Relaxed structures from a DFT study of Sb at the Σ5 (310)[001] symmetric tilt grain boundary in fcc Cu

They can include metastable forms and reference structures, such as a clean host or a free molecule. Learned potentials proposed many of the starting structures, and made any amorphous part.

A periodic cell (Cu159Sb), relaxed in r2SCAN with the first 24 atoms held:
160
Lattice="7.1513 5.6536 0 -7.1513 5.6536 0 0 0 23.2678" pbc="T T T"
Cu 0.894 0.896 0
Cu -4.469 4.713 0
Cu -0.894 4.713 0
Cu 2.682 4.714 0
Cu -2.682 6.549 0
Cu 0.894 6.549 0
Cu 4.47 6.549 0
Cu -0.894 10.367 0
Cu -2.681 3.13 1.147
Cu 0.894 3.131 1.147
Cu -2.682 8.784 1.147
Cu 0.894 8.784 1.147
Cu -0.894 1.404 1.563
Cu -4.469 7.059 1.563
Cu -0.894 7.058 1.563
Cu 2.682 7.058 1.563
Cu -0.894 1.404 21.704
Cu -4.469 7.059 21.704
Cu -0.894 7.058 21.704
Cu 2.682 7.058 21.704
Cu -2.681 3.13 22.12
Cu 0.894 3.131 22.12
Cu -2.682 8.784 22.12
Cu 0.894 8.784 22.12
Cu -6.255 5.356 2.093
Cu -2.681 5.356 2.093
Cu 0.892 5.356 2.092
Cu 4.469 5.356 2.092
Cu -4.467 3.696 2.698
Cu -0.894 3.696 2.698
Cu 2.681 3.696 2.695
Cu -0.892 9.349 2.696
Cu 0.894 1.953 3.282
Cu -2.681 7.607 3.282
Cu 0.895 7.606 3.281
Cu 4.47 7.606 3.283
Cu -4.467 5.931 3.82
Cu -0.893 5.931 3.819
Cu 2.682 5.93 3.815
Cu 6.259 5.929 3.817
Cu -2.681 4.239 4.38
Cu 0.894 4.237 4.375
Cu 4.471 4.237 4.372
Cu 0.898 9.892 4.375
Cu -0.895 2.537 4.957
Cu 2.683 2.541 4.956
Cu -0.888 8.194 4.955
Cu 2.687 8.191 4.958
Cu 0.895 0.839 5.52
Cu -2.679 6.493 5.522
Cu 0.898 6.492 5.52
Cu 4.469 6.487 5.519
Cu -4.463 4.803 6.075
Cu -0.894 4.803 6.074
Cu 2.685 4.804 6.068
Cu -0.89 10.456 6.07
Cu -2.68 3.1 6.644
Cu 0.891 3.104 6.635
Cu -2.678 8.762 6.629
Cu 0.903 8.756 6.636
Cu -0.898 1.4 7.218
Cu -4.466 7.061 7.214
Cu -0.889 7.061 7.213
Cu 2.693 7.053 7.219
Cu -6.256 5.362 7.768
Cu -2.678 5.367 7.782
Cu 0.899 5.364 7.768
Cu 4.475 5.362 7.781
Cu -4.462 3.68 8.324
Cu -0.894 3.683 8.323
Cu 2.684 3.695 8.309
Cu -0.886 9.345 8.311
Cu 0.886 1.948 8.883
Cu -2.677 7.633 8.876
Cu 0.909 7.601 8.885
Cu 4.475 7.585 8.918
Cu -4.498 5.934 9.484
Cu -0.857 5.934 9.483
Cu 2.679 5.935 9.51
Cu 6.272 5.933 9.509
Cu -2.678 4.192 10.034
Cu 0.896 4.25 10.034
Cu 0.901 9.901 10.036
Cu 4.475 4.274 10.054
Cu -0.875 2.493 10.478
Cu 2.622 2.558 10.457
Cu 2.671 8.149 10.479
Cu -0.828 8.21 10.459
Cu 0.864 0.933 11.632
Cu -4.499 4.697 11.632
Cu -0.855 4.693 11.63
Cu 2.676 4.769 11.632
Cu 0.929 6.585 11.631
Cu 4.47 6.595 11.632
Sb -2.676 6.65 11.634
Cu -0.879 10.425 11.632
Cu -0.876 2.494 12.788
Cu 2.631 2.559 12.809
Cu 2.669 8.148 12.789
Cu -0.829 8.216 12.812
Cu -2.678 4.192 13.227
Cu 0.896 4.248 13.227
Cu 4.475 4.278 13.214
Cu 0.902 9.904 13.23
Cu -4.497 5.936 13.781
Cu -0.857 5.936 13.78
Cu 2.676 5.934 13.755
Cu 6.272 5.933 13.757
Cu 4.475 7.586 14.347
Cu 0.89 1.948 14.378
Cu -2.676 7.639 14.395
Cu 0.909 7.603 14.383
Cu -4.462 3.684 14.942
Cu -0.893 3.683 14.94
Cu 2.685 3.694 14.957
Cu -0.887 9.35 14.959
Cu -6.254 5.364 15.498
Cu -2.679 5.369 15.483
Cu 0.901 5.364 15.495
Cu 4.474 5.365 15.486
Cu -0.897 1.402 16.046
Cu 2.694 7.055 16.048
Cu -4.466 7.061 16.052
Cu -0.89 7.061 16.053
Cu -2.677 3.104 16.621
Cu 0.892 3.105 16.629
Cu -2.678 8.765 16.639
Cu 0.904 8.759 16.631
Cu -4.464 4.805 17.192
Cu -0.894 4.804 17.191
Cu 2.684 4.803 17.198
Cu -0.89 10.46 17.2
Cu 0.896 0.84 17.745
Cu -2.679 6.493 17.744
Cu 0.898 6.492 17.744
Cu 4.474 6.491 17.747
Cu -0.894 2.539 18.308
Cu 2.683 2.54 18.31
Cu -0.889 8.194 18.311
Cu 2.687 8.195 18.308
Cu -2.679 4.24 18.888
Cu 0.894 4.239 18.89
Cu 4.473 4.24 18.895
Cu 0.897 9.894 18.892
Cu -4.468 5.931 19.449
Cu -0.892 5.931 19.447
Cu 2.684 5.931 19.449
Cu 6.259 5.932 19.451
Cu 0.894 1.954 19.985
Cu -2.679 7.607 19.983
Cu 0.897 7.609 19.984
Cu 4.471 7.609 19.985
Cu -4.468 3.697 20.571
Cu -0.895 3.696 20.569
Cu 2.682 3.696 20.571
Cu -0.892 9.35 20.572
Cu -6.255 5.357 21.174
Cu -2.68 5.357 21.174
Cu 0.894 5.358 21.173
Cu 4.472 5.358 21.175

A periodic cell (Cu159Sb), relaxed in r2SCAN with the first 24 atoms held:
160
Lattice="7.1513 5.6536 0 -7.1513 5.6536 0 0 0 23.2678" pbc="T T T"
Cu 0.894 0.896 0
Cu -4.469 4.713 0
Cu -0.894 4.713 0
Cu 2.682 4.714 0
Cu -2.682 6.549 0
Cu 0.894 6.549 0
Cu 4.47 6.549 0
Cu -0.894 10.367 0
Cu -2.681 3.13 1.147
Cu 0.894 3.131 1.147
Cu -2.682 8.784 1.147
Cu 0.894 8.784 1.147
Cu -0.894 1.404 1.563
Cu -4.469 7.059 1.563
Cu -0.894 7.058 1.563
Cu 2.682 7.058 1.563
Cu -0.894 1.404 21.704
Cu -4.469 7.059 21.704
Cu -0.894 7.058 21.704
Cu 2.682 7.058 21.704
Cu -2.681 3.13 22.12
Cu 0.894 3.131 22.12
Cu -2.682 8.784 22.12
Cu 0.894 8.784 22.12
Cu -6.254 5.355 2.087
Cu -2.677 5.354 2.092
Cu 0.891 5.354 2.092
Cu 4.467 5.355 2.086
Cu -4.464 3.693 2.692
Cu -0.893 3.691 2.698
Cu 2.679 3.693 2.693
Cu -0.892 9.349 2.686
Cu 0.893 1.948 3.277
Cu -2.679 7.603 3.278
Cu 0.894 7.602 3.278
Cu 4.47 7.602 3.276
Cu -4.464 5.924 3.811
Cu -0.892 5.924 3.821
Cu 2.68 5.923 3.811
Cu 6.259 5.924 3.808
Cu -2.676 4.227 4.377
Cu 0.89 4.226 4.376
Cu 4.47 4.233 4.357
Cu 0.899 9.886 4.358
Cu 2.682 2.53 4.944
Cu -0.891 8.192 4.941
Cu 2.687 8.183 4.944
Cu -0.893 2.523 4.956
Cu 0.898 0.826 5.507
Cu -2.68 6.481 5.514
Cu 0.897 6.481 5.513
Cu 4.468 6.479 5.506
Cu -4.462 4.786 6.058
Cu -0.891 4.778 6.077
Cu 2.681 4.787 6.056
Cu -0.89 10.456 6.052
Cu -2.682 3.075 6.639
Cu 0.9 3.076 6.638
Cu -2.684 8.759 6.609
Cu 0.902 8.758 6.61
Cu -0.888 1.384 7.218
Cu -4.469 7.039 7.202
Cu -0.89 7.04 7.176
Cu 2.687 7.043 7.202
Cu -2.689 5.325 7.763
Cu 0.909 5.327 7.762
Cu -6.24 5.366 7.76
Cu 4.458 5.37 7.759
Cu -0.888 3.624 8.319
Cu -4.467 3.675 8.32
Cu 2.686 3.676 8.32
Cu -0.89 9.372 8.266
Cu -2.71 7.587 8.824
Cu 0.929 7.59 8.827
Cu 0.925 1.928 8.926
Cu 4.447 7.585 8.925
Cu -0.887 5.811 9.414
Cu -4.44 5.929 9.521
Cu 2.658 5.934 9.525
Cu 6.262 5.967 9.494
Cu 4.455 4.317 10.021
Cu 0.914 9.97 10.026
Cu -2.696 4.207 10.071
Cu 0.916 4.204 10.071
Cu -0.892 2.505 10.488
Cu 2.728 2.503 10.491
Cu 2.645 8.163 10.492
Sb -0.893 8.085 10.567
Cu 0.939 0.966 11.623
Cu -4.487 4.738 11.646
Cu -0.891 4.737 11.627
Cu 2.711 4.728 11.645
Cu 4.424 6.62 11.627
Cu -0.892 10.523 11.664
Cu -2.763 6.51 11.87
Cu 0.989 6.502 11.851
Cu -0.892 2.498 12.79
Cu 2.684 2.53 12.809
Cu 2.689 8.189 12.808
Cu -0.889 8.219 12.967
Cu -2.675 4.234 13.216
Cu 0.896 4.232 13.212
Cu 4.476 4.274 13.257
Cu 0.897 9.932 13.257
Cu -4.468 5.945 13.764
Cu -0.89 5.927 13.773
Cu 2.688 5.946 13.758
Cu 6.26 5.951 13.799
Cu 0.897 1.955 14.367
Cu -2.705 7.61 14.406
Cu 0.928 7.611 14.405
Cu 4.474 7.609 14.369
Cu -0.889 3.68 14.943
Cu -4.462 3.697 14.96
Cu 2.679 3.697 14.957
Cu -0.892 9.379 15.019
Cu -6.243 5.381 15.508
Cu -2.677 5.365 15.489
Cu 0.897 5.365 15.488
Cu 4.461 5.381 15.507
Cu -0.89 7.068 16.047
Cu -0.89 1.408 16.063
Cu -4.474 7.062 16.065
Cu 2.693 7.06 16.064
Cu -2.676 3.108 16.631
Cu 0.895 3.108 16.632
Cu -2.688 8.767 16.648
Cu 0.905 8.768 16.648
Cu -4.462 4.809 17.204
Cu -0.891 4.808 17.189
Cu 2.678 4.808 17.203
Cu -0.892 10.472 17.22
Cu -2.677 6.497 17.743
Cu 0.894 6.496 17.744
Cu 0.897 0.843 17.761
Cu 4.473 6.496 17.759
Cu -0.892 2.544 18.315
Cu 2.679 2.543 18.32
Cu -0.892 8.197 18.313
Cu 2.687 8.196 18.318
Cu -2.677 4.243 18.893
Cu 0.892 4.242 18.893
Cu 4.468 4.243 18.9
Cu 0.898 9.898 18.901
Cu -0.893 5.933 19.45
Cu -4.464 5.934 19.455
Cu 2.678 5.933 19.454
Cu 6.259 5.936 19.462
Cu 0.895 1.957 19.99
Cu -2.679 7.609 19.985
Cu 0.894 7.61 19.985
Cu 4.471 7.611 19.99
Cu -4.468 3.699 20.575
Cu -0.894 3.697 20.574
Cu 2.68 3.699 20.575
Cu -0.894 9.352 20.574
Cu -6.253 5.358 21.177
Cu -2.678 5.358 21.176
Cu 0.892 5.358 21.177
Cu 4.469 5.358 21.178

A periodic cell (Cu159Sb), relaxed in r2SCAN with the first 24 atoms held:
160
Lattice="7.1513 5.6536 0 -7.1513 5.6536 0 0 0 23.2678" pbc="T T T"
Cu 0.894 0.896 0
Cu -4.469 4.713 0
Cu -0.894 4.713 0
Cu 2.682 4.714 0
Cu -2.682 6.549 0
Cu 0.894 6.549 0
Cu 4.47 6.549 0
Cu -0.894 10.367 0
Cu -2.681 3.13 1.147
Cu 0.894 3.131 1.147
Cu -2.682 8.784 1.147
Cu 0.894 8.784 1.147
Cu -0.894 1.404 1.563
Cu -4.469 7.059 1.563
Cu -0.894 7.058 1.563
Cu 2.682 7.058 1.563
Cu -0.894 1.404 21.704
Cu -4.469 7.059 21.704
Cu -0.894 7.058 21.704
Cu 2.682 7.058 21.704
Cu -2.681 3.13 22.12
Cu 0.894 3.131 22.12
Cu -2.682 8.784 22.12
Cu 0.894 8.784 22.12
Cu -6.256 5.355 2.089
Cu -2.68 5.355 2.088
Cu 0.894 5.356 2.09
Cu 4.47 5.356 2.09
Cu -4.47 3.695 2.692
Cu -0.892 3.695 2.688
Cu 2.684 3.695 2.694
Cu -0.892 9.348 2.695
Cu 0.897 1.952 3.273
Cu -2.678 7.605 3.28
Cu 0.892 7.604 3.281
Cu 4.468 7.606 3.273
Cu -4.461 5.928 3.808
Cu -0.893 5.926 3.816
Cu 2.678 5.928 3.811
Cu 6.26 5.929 3.807
Cu -2.677 4.233 4.367
Cu 0.892 4.232 4.369
Cu 4.472 4.237 4.371
Cu 0.897 9.891 4.371
Cu -0.891 2.538 4.941
Cu 2.688 2.535 4.949
Cu 2.682 8.189 4.947
Cu -0.891 8.191 4.956
Cu 0.904 0.838 5.495
Cu -2.675 6.482 5.52
Cu 0.889 6.481 5.52
Cu 4.466 6.492 5.496
Cu -4.455 4.798 6.056
Cu -0.892 4.787 6.074
Cu 2.675 4.797 6.057
Cu -0.89 10.462 6.059
Cu -2.682 3.096 6.629
Cu 0.901 3.095 6.631
Cu -2.681 8.752 6.627
Cu 0.899 8.752 6.625
Cu -0.888 1.422 7.175
Cu -4.458 7.049 7.205
Cu -0.891 7.037 7.211
Cu 2.678 7.05 7.202
Cu -6.233 5.375 7.73
Cu 4.453 5.374 7.73
Cu -2.674 5.344 7.783
Cu 0.895 5.344 7.782
Cu -4.456 3.68 8.3
Cu -0.888 3.672 8.33
Cu 2.678 3.677 8.303
Cu -0.89 9.317 8.278
Cu 0.916 1.953 8.903
Cu -2.672 7.577 8.882
Cu 0.893 7.577 8.877
Cu 4.456 7.609 8.901
Cu 6.261 5.974 9.353
Cu -4.455 5.942 9.508
Cu -0.888 5.904 9.509
Cu 2.674 5.941 9.507
Cu 4.441 4.221 9.935
Cu 0.933 9.874 9.932
Cu -2.698 4.228 10.075
Cu 0.918 4.228 10.073
Cu -0.89 2.519 10.476
Cu 2.726 2.523 10.474
Cu -0.887 8.101 10.462
Cu 2.644 8.176 10.471
Cu -0.89 4.748 11.632
Cu -4.516 4.758 11.631
Cu 2.735 4.757 11.628
Cu -2.699 6.553 11.625
Cu 0.916 6.552 11.627
Cu 4.344 6.753 11.646
Sb -0.885 10.521 11.63
Cu 1.026 1.109 11.65
Cu -0.889 2.529 12.796
Cu 2.736 2.529 12.795
Cu -0.893 8.103 12.802
Cu 2.642 8.184 12.793
Cu -2.698 4.233 13.19
Cu 0.921 4.23 13.188
Cu 4.442 4.232 13.329
Cu 0.932 9.885 13.332
Cu -4.451 5.945 13.757
Cu -0.89 5.904 13.755
Cu 2.675 5.944 13.752
Cu 6.261 5.983 13.905
Cu 0.921 1.959 14.362
Cu -2.67 7.582 14.389
Cu 0.893 7.582 14.383
Cu 4.455 7.613 14.363
Cu -0.888 3.676 14.94
Cu -4.458 3.684 14.964
Cu 2.68 3.683 14.964
Cu -0.891 9.324 14.986
Cu -2.673 5.347 15.483
Cu 0.897 5.348 15.481
Cu -6.235 5.38 15.535
Cu 4.455 5.38 15.533
Cu -0.89 1.425 16.088
Cu -0.888 7.041 16.053
Cu -4.458 7.053 16.063
Cu 2.677 7.052 16.059
Cu -2.682 3.099 16.635
Cu 0.903 3.1 16.635
Cu -2.681 8.758 16.64
Cu 0.899 8.758 16.639
Cu -4.458 4.801 17.209
Cu -0.89 4.792 17.193
Cu 2.675 4.802 17.21
Cu -0.892 10.464 17.207
Cu -2.673 6.488 17.745
Cu 0.892 6.487 17.746
Cu 0.903 0.841 17.769
Cu 4.466 6.494 17.768
Cu -0.891 2.54 18.323
Cu 2.686 2.538 18.319
Cu -0.892 8.194 18.311
Cu 2.681 8.19 18.316
Cu -2.676 4.237 18.897
Cu 0.893 4.237 18.899
Cu 4.47 4.239 18.896
Cu 0.896 9.891 18.896
Cu -0.893 5.929 19.45
Cu -4.462 5.93 19.456
Cu 2.677 5.929 19.457
Cu 6.259 5.93 19.458
Cu 0.898 1.956 19.992
Cu -2.678 7.607 19.986
Cu 0.892 7.606 19.986
Cu 4.469 7.608 19.992
Cu -4.47 3.697 20.573
Cu -0.893 3.697 20.577
Cu 2.682 3.697 20.575
Cu -0.893 9.349 20.574
Cu -6.254 5.357 21.176
Cu -2.679 5.357 21.178
Cu 0.893 5.357 21.178
Cu 4.469 5.356 21.177

A periodic cell (Cu159Sb), relaxed in r2SCAN with the first 24 atoms held:
160
Lattice="7.1513 5.6536 0 -7.1513 5.6536 0 0 0 23.2678" pbc="T T T"
Cu 0.894 0.896 0
Cu -4.469 4.713 0
Cu -0.894 4.713 0
Cu 2.682 4.714 0
Cu -2.682 6.549 0
Cu 0.894 6.549 0
Cu 4.47 6.549 0
Cu -0.894 10.367 0
Cu -2.681 3.13 1.147
Cu 0.894 3.131 1.147
Cu -2.682 8.784 1.147
Cu 0.894 8.784 1.147
Cu -0.894 1.404 1.563
Cu -4.469 7.059 1.563
Cu -0.894 7.058 1.563
Cu 2.682 7.058 1.563
Cu -0.894 1.404 21.704
Cu -4.469 7.059 21.704
Cu -0.894 7.058 21.704
Cu 2.682 7.058 21.704
Cu -2.681 3.13 22.12
Cu 0.894 3.131 22.12
Cu -2.682 8.784 22.12
Cu 0.894 8.784 22.12
Cu -6.254 5.356 2.089
Cu -2.677 5.356 2.093
Cu 0.892 5.355 2.093
Cu 4.466 5.356 2.087
Cu -4.464 3.694 2.693
Cu -0.893 3.69 2.702
Cu 2.678 3.693 2.693
Cu -0.892 9.352 2.688
Cu 0.891 1.946 3.281
Cu -2.683 7.608 3.278
Cu 0.897 7.606 3.278
Cu 4.471 7.601 3.281
Cu -4.464 5.927 3.813
Cu -0.892 5.927 3.817
Cu 2.679 5.926 3.813
Cu 6.256 5.925 3.81
Cu -2.675 4.228 4.377
Cu 0.889 4.228 4.376
Cu 4.463 4.241 4.36
Cu 0.903 9.894 4.362
Cu 2.675 2.534 4.948
Cu -0.891 8.204 4.933
Cu -0.894 2.519 4.963
Cu 2.691 8.186 4.95
Cu 0.901 0.827 5.521
Cu -2.68 6.487 5.51
Cu 0.895 6.486 5.51
Cu 4.463 6.48 5.522
Cu -4.451 4.791 6.068
Cu -0.892 4.779 6.071
Cu 2.668 4.794 6.066
Cu -0.89 10.462 6.056
Cu -2.69 8.775 6.604
Cu 0.907 8.772 6.606
Cu -2.679 3.077 6.652
Cu 0.892 3.081 6.651
Cu -0.892 7.085 7.148
Cu -0.889 1.37 7.231
Cu -4.457 7.052 7.211
Cu 2.671 7.05 7.214
Cu -2.689 5.345 7.77
Cu 0.903 5.345 7.77
Cu -6.22 5.355 7.776
Cu 4.439 5.359 7.774
Cu -0.892 3.594 8.333
Cu -4.45 3.681 8.339
Cu 2.667 3.685 8.337
Cu -0.89 9.391 8.286
Cu -2.695 7.705 8.842
Cu 0.907 7.705 8.846
Cu 0.932 1.899 8.939
Cu 4.435 7.553 8.942
Cu -4.412 5.938 9.528
Cu 2.626 5.942 9.531
Cu 6.26 5.917 9.48
Sb -0.893 5.989 9.662
Cu -2.71 4.105 10.115
Cu 0.927 4.104 10.113
Cu 4.443 4.325 10.067
Cu 0.922 9.973 10.071
Cu -0.892 2.412 10.515
Cu 2.764 2.497 10.513
Cu 2.602 8.156 10.516
Cu -0.899 8.373 10.51
Cu 0.962 0.958 11.644
Cu 4.401 6.614 11.639
Cu -0.89 4.618 11.749
Cu -4.447 4.762 11.659
Cu 2.667 4.758 11.659
Cu -0.894 10.526 11.655
Cu -2.702 6.596 11.9
Cu 0.926 6.6 11.905
Cu -0.89 2.446 12.822
Cu 2.678 2.534 12.816
Cu -0.889 8.22 12.817
Cu 2.698 8.193 12.818
Cu 4.477 4.258 13.215
Cu 0.895 9.912 13.213
Cu -2.69 4.228 13.265
Cu 0.912 4.226 13.263
Cu -4.47 5.945 13.771
Cu 2.689 5.947 13.769
Cu 6.262 5.922 13.812
Cu -0.891 5.958 13.78
Cu 0.903 1.943 14.384
Cu -2.677 7.617 14.373
Cu 0.899 7.618 14.374
Cu 4.471 7.598 14.386
Cu -0.89 3.687 14.947
Cu -4.473 3.695 14.966
Cu 2.692 3.693 14.964
Cu -0.89 9.343 14.973
Cu -6.248 5.363 15.497
Cu -2.678 5.374 15.498
Cu 0.897 5.373 15.497
Cu 4.468 5.363 15.496
Cu -0.889 1.409 16.062
Cu -4.465 7.06 16.059
Cu -0.89 7.063 16.062
Cu 2.683 7.06 16.058
Cu -2.679 3.11 16.632
Cu 0.897 3.11 16.632
Cu -2.679 8.756 16.638
Cu 0.898 8.758 16.639
Cu -4.467 4.807 17.204
Cu -0.891 4.805 17.194
Cu 2.683 4.806 17.202
Cu -0.891 10.461 17.202
Cu 0.897 0.841 17.749
Cu 4.473 6.495 17.749
Cu -2.679 6.492 17.752
Cu 0.896 6.492 17.752
Cu -0.893 2.543 18.316
Cu 2.682 2.541 18.316
Cu -0.892 8.196 18.319
Cu 2.685 8.195 18.316
Cu -2.679 4.24 18.895
Cu 0.893 4.24 18.895
Cu 4.472 4.242 18.894
Cu 0.896 9.895 18.895
Cu -4.469 5.932 19.454
Cu -0.893 5.93 19.453
Cu 2.683 5.932 19.453
Cu 6.259 5.933 19.454
Cu 0.894 1.954 19.987
Cu -2.681 7.609 19.986
Cu 0.896 7.609 19.986
Cu 4.471 7.608 19.987
Cu -4.469 3.698 20.574
Cu -0.894 3.698 20.575
Cu 2.682 3.699 20.573
Cu -0.893 9.353 20.576
Cu -6.256 5.357 21.176
Cu -2.681 5.358 21.176
Cu 0.895 5.358 21.176
Cu 4.47 5.357 21.175

A periodic cell (Cu159Sb), relaxed in r2SCAN with the first 24 atoms held:
160
Lattice="7.1513 5.6536 0 -7.1513 5.6536 0 0 0 23.2678" pbc="T T T"
Cu 0.894 0.896 0
Cu -4.469 4.713 0
Cu -0.894 4.713 0
Cu 2.682 4.714 0
Cu -2.682 6.549 0
Cu 0.894 6.549 0
Cu 4.47 6.549 0
Cu -0.894 10.367 0
Cu -2.681 3.13 1.147
Cu 0.894 3.131 1.147
Cu -2.682 8.784 1.147
Cu 0.894 8.784 1.147
Cu -0.894 1.404 1.563
Cu -4.469 7.059 1.563
Cu -0.894 7.058 1.563
Cu 2.682 7.058 1.563
Cu -0.894 1.404 21.704
Cu -4.469 7.059 21.704
Cu -0.894 7.058 21.704
Cu 2.682 7.058 21.704
Cu -2.681 3.13 22.12
Cu 0.894 3.131 22.12
Cu -2.682 8.784 22.12
Cu 0.894 8.784 22.12
Cu -6.254 5.352 2.088
Cu -2.681 5.353 2.091
Cu 0.893 5.352 2.09
Cu 4.47 5.351 2.088
Cu -4.468 3.689 2.693
Cu -0.894 3.687 2.696
Cu 2.683 3.689 2.697
Cu -0.892 9.342 2.696
Cu 0.896 1.943 3.277
Cu -2.681 7.598 3.281
Cu 0.893 7.596 3.277
Cu 4.47 7.595 3.277
Cu -4.466 5.917 3.815
Cu -0.896 5.917 3.815
Cu 2.681 5.917 3.811
Cu 6.262 5.917 3.809
Cu -2.681 4.219 4.37
Cu 0.893 4.223 4.369
Cu 4.472 4.223 4.37
Cu 0.899 9.877 4.368
Cu -0.892 2.519 4.948
Cu -0.893 8.175 4.95
Cu 2.684 8.174 4.946
Cu 2.685 2.52 4.952
Cu 0.9 0.814 5.511
Cu -2.68 6.467 5.517
Cu 0.892 6.469 5.511
Cu 4.472 6.469 5.506
Cu -4.458 4.775 6.068
Cu -0.898 4.775 6.069
Cu 2.684 4.78 6.062
Cu -0.89 10.435 6.061
Cu -2.678 3.073 6.631
Cu 0.888 3.075 6.62
Cu -2.68 8.726 6.629
Cu 0.905 8.732 6.617
Cu -0.895 1.376 7.202
Cu -4.46 7.024 7.211
Cu -0.897 7.027 7.208
Cu 2.69 7.033 7.2
Cu -6.243 5.331 7.757
Cu -2.676 5.324 7.784
Cu 0.884 5.33 7.758
Cu 4.471 5.353 7.755
Cu -0.901 3.647 8.325
Cu 2.645 3.638 8.29
Cu -4.453 3.65 8.323
Cu -0.851 9.295 8.286
Cu 0.888 1.927 8.872
Cu -2.678 7.524 8.921
Cu 0.907 7.585 8.867
Cu 4.471 7.593 8.913
Cu -4.48 5.894 9.492
Cu -0.875 5.894 9.492
Cu 2.601 5.956 9.49
Cu 6.339 5.955 9.485
Cu 0.871 4.199 10.031
Cu 0.921 9.859 10.027
Cu -2.679 4.23 10.088
Sb 4.473 4.219 10.198
Cu 2.591 2.418 10.507
Cu -0.892 2.493 10.503
Cu -0.794 8.075 10.503
Cu 2.682 8.15 10.501
Cu -4.502 4.772 11.633
Cu -0.859 4.771 11.633
Cu 0.92 0.997 11.747
Cu 2.549 4.827 11.695
Cu -2.68 6.559 11.702
Cu 0.876 6.643 11.73
Cu -0.753 10.492 11.693
Cu 4.471 6.691 11.846
Cu -0.875 2.559 12.81
Cu 2.681 2.572 12.814
Cu -0.879 8.225 12.81
Cu 2.67 8.213 12.807
Cu -2.679 4.268 13.191
Cu 4.475 4.313 13.224
Cu 0.871 4.27 13.278
Cu 0.925 9.927 13.278
Cu -4.449 5.982 13.744
Cu -0.905 5.98 13.743
Cu 2.671 5.988 13.79
Cu 6.276 5.989 13.794
Cu 0.907 1.982 14.382
Cu 0.892 7.636 14.381
Cu 4.473 7.639 14.366
Cu -2.675 7.65 14.357
Cu -4.451 3.72 14.957
Cu -0.906 3.721 14.957
Cu 2.692 3.731 14.954
Cu -0.897 9.384 14.954
Cu -6.24 5.402 15.5
Cu -2.677 5.398 15.475
Cu 0.884 5.402 15.501
Cu 4.472 5.404 15.493
Cu -4.457 7.089 16.047
Cu -0.899 7.089 16.047
Cu -0.89 1.437 16.063
Cu 2.685 7.089 16.061
Cu -2.678 3.129 16.634
Cu 0.898 3.133 16.627
Cu -2.679 8.788 16.631
Cu 0.895 8.786 16.626
Cu -4.461 4.829 17.196
Cu -0.897 4.829 17.197
Cu 2.683 4.831 17.195
Cu -0.891 10.485 17.195
Cu 0.9 0.863 17.747
Cu -2.679 6.514 17.744
Cu 0.892 6.515 17.748
Cu 4.473 6.512 17.75
Cu -0.89 2.56 18.315
Cu 2.683 2.561 18.311
Cu -0.893 8.214 18.31
Cu 2.682 8.213 18.313
Cu -2.68 4.256 18.893
Cu 0.894 4.256 18.89
Cu 4.471 4.256 18.892
Cu 0.896 9.91 18.89
Cu -4.467 5.945 19.45
Cu -0.895 5.944 19.451
Cu 2.681 5.944 19.452
Cu 6.261 5.944 19.452
Cu 0.896 1.965 19.986
Cu -2.681 7.619 19.984
Cu 0.894 7.619 19.985
Cu 4.472 7.619 19.984
Cu -4.47 3.706 20.573
Cu -0.894 3.706 20.574
Cu 2.681 3.705 20.573
Cu -0.894 9.359 20.573
Cu -6.255 5.361 21.175
Cu -2.681 5.362 21.175
Cu 0.893 5.361 21.175
Cu 4.47 5.362 21.175
